Relaxed surfaces of KLiO (Cmce)

Miller indices refer to the conventional cell with roughly a = 8.5 Å, b = 6.4 Å, c = 6.4 Å. A slab's termination, or an adsorbate's site, needn't be the most stable one. Unless it was free, the lattice is the bulk crystal's, which may come from another functional.

A (100) slab (12 K, 12 Li and 12 O atoms), relaxed in r2SCAN+rVV10:
36
Lattice="6.3355 0 0 0 6.3722 0 0 0 27.0612" pbc="T T F"
K 0 0 7.892
K 3.168 3.186 7.892
Li 3.939 0.782 9.231
Li 0.771 2.404 9.231
Li 5.564 3.968 9.231
Li 2.397 5.59 9.231
O 2.074 1.084 9.314
O 5.242 2.102 9.314
O 1.094 4.27 9.314
O 4.262 5.288 9.314
K 0 0 10.863
K 3.168 3.186 10.863
K 3.168 0 11.998
K 0 3.186 11.998
Li 0.799 0.811 13.531
O 5.262 1.059 13.531
O 2.094 2.127 13.531
Li 3.966 2.375 13.531
Li 2.369 3.997 13.531
O 4.241 4.245 13.531
O 1.074 5.313 13.531
Li 5.537 5.561 13.531
K 3.168 0 15.063
K 0 3.186 15.063
K 0 0 16.199
K 3.168 3.186 16.199
O 2.074 1.084 17.747
O 5.242 2.102 17.747
O 1.094 4.27 17.747
O 4.262 5.288 17.747
Li 3.939 0.782 17.83
Li 0.771 2.404 17.83
Li 5.564 3.968 17.83
Li 2.397 5.59 17.83
K 0 0 19.169
K 3.168 3.186 19.169

A (001) slab (8 K, 8 Li and 8 O atoms), relaxed in r2SCAN+rVV10:
24
Lattice="5.2882 0 0 -1.493 5.073 0 0 0 28.3043" pbc="T T F"
K 2.938 1.257 7.969
Li 3.677 4.226 8.821
O 0.616 0.729 8.908
O 2.786 3.137 9.899
Li 1.342 1.945 10.097
K 4.108 0.889 10.93
K -0.177 4.169 11.101
Li 2.43 3.115 11.759
O 1.147 1.767 12.031
O 3.118 4.232 13.086
Li 0.433 0.674 13.35
K 3.096 1.619 14.124
K 0.699 3.454 14.18
Li 3.362 4.399 14.954
O 0.677 0.841 15.219
O 2.648 3.306 16.274
Li 1.365 1.958 16.546
K 3.972 0.904 17.204
K -0.313 4.184 17.375
Li 2.453 3.128 18.207
O 1.009 1.936 18.405
O 3.179 4.344 19.396
Li 0.118 0.847 19.483
K 0.857 3.816 20.336

A (100) slab (20 K, 20 Li and 20 O atoms), relaxed in r2SCAN+rVV10 with the first 16 atoms held:
60
Lattice="6.3355 0 0 0 6.3722 0 0 0 35.53" pbc="T T F"
K 3.168 0 15.047
K 0 3.186 15.047
K 0 0 16.249
K 3.168 3.186 16.249
Li 3.962 0.806 17.765
O 2.092 1.061 17.765
O 5.259 2.125 17.765
Li 0.794 2.38 17.765
Li 5.541 3.992 17.765
O 1.076 4.247 17.765
O 4.244 5.311 17.765
Li 2.374 5.566 17.765
K 0 0 19.281
K 3.168 3.186 19.281
K 3.168 0 20.483
K 0 3.186 20.483
K 0 0 7.902
K 3.168 3.186 7.902
Li 3.939 0.782 9.236
Li 0.772 2.404 9.236
Li 5.564 3.968 9.236
Li 2.396 5.59 9.236
O 2.074 1.084 9.321
O 5.242 2.102 9.321
O 1.093 4.27 9.321
O 4.261 5.288 9.321
K 0 0 10.87
K 3.168 3.186 10.87
K 3.168 0 11.992
K 0 3.186 11.992
Li 0.797 0.809 13.54
O 5.261 1.06 13.534
O 2.093 2.127 13.534
Li 3.965 2.377 13.54
Li 2.371 3.995 13.54
O 4.243 4.246 13.534
O 1.075 5.313 13.534
Li 5.539 5.563 13.54
Li 0.797 0.809 21.99
O 5.261 1.06 21.996
O 2.093 2.127 21.996
Li 3.965 2.377 21.99
Li 2.371 3.995 21.99
O 4.243 4.246 21.996
O 1.075 5.313 21.996
Li 5.539 5.563 21.99
K 3.168 0 23.538
K 0 3.186 23.538
K 0 0 24.66
K 3.168 3.186 24.66
O 2.074 1.084 26.209
O 5.242 2.102 26.209
O 1.093 4.27 26.209
O 4.261 5.288 26.209
Li 3.939 0.782 26.294
Li 0.772 2.404 26.294
Li 5.564 3.968 26.294
Li 2.396 5.59 26.294
K 0 0 27.628
K 3.168 3.186 27.628
